Relaxed structures: P212121 BaSiO3(001) on P42/mnm TiO2(101)

1 cell of BaSiO3(001) on 1 of TiO2(101), with [100] along [010]; the film is strained by +0.4% and −2.1% in the plane and +1.0% along its normal. The learned potential PET-MAD placed the film on the substrate, for up to three pairs of terminations. DFT then relaxed up to 6 Å on each side of the interface, with the rest of the substrate held and the rest of the film rigid, and the same atoms of each slab alone.

The strained slab of P212121 BaSiO3(001) alone (6 Ba, 18 O and 6 Si atoms), relaxed in r2SCAN+rVV10:
30
Lattice="4.5875 0 0 0 5.4581 0 0 0 30.24" pbc="T T F"
O 1.042 0.528 6.801
Ba 3.395 2.075 7.132
O 1.028 3.341 7.689
Si 1.336 4.896 7.911
O 2.975 4.943 8.296
O 0.685 5.326 9.404
Si 3.646 5.45 9.734
O 3.343 1.561 9.893
Ba 1.111 2.791 10.605
O 3.319 4.476 10.957
O 0.978 1.72 13.001
Ba 3.218 0.045 13.345
O 0.998 4.261 13.962
Si 0.675 2.719 14.207
O 3.638 2.645 14.582
O 1.346 2.236 15.656
Si 2.971 2.16 16.032
O 3.291 0.619 16.274
Ba 0.925 4.833 16.894
O 3.273 3.158 17.238
O 1.018 0.402 19.277
Ba 3.403 2.104 19.644
O 1.048 3.328 20.35
Si 1.349 4.897 20.507
O 2.975 5.022 20.835
O 0.679 5.405 21.944
Si 3.628 5.443 22.334
O 3.318 1.535 22.573
Ba 1.106 2.819 23.13
O 3.335 4.34 23.43
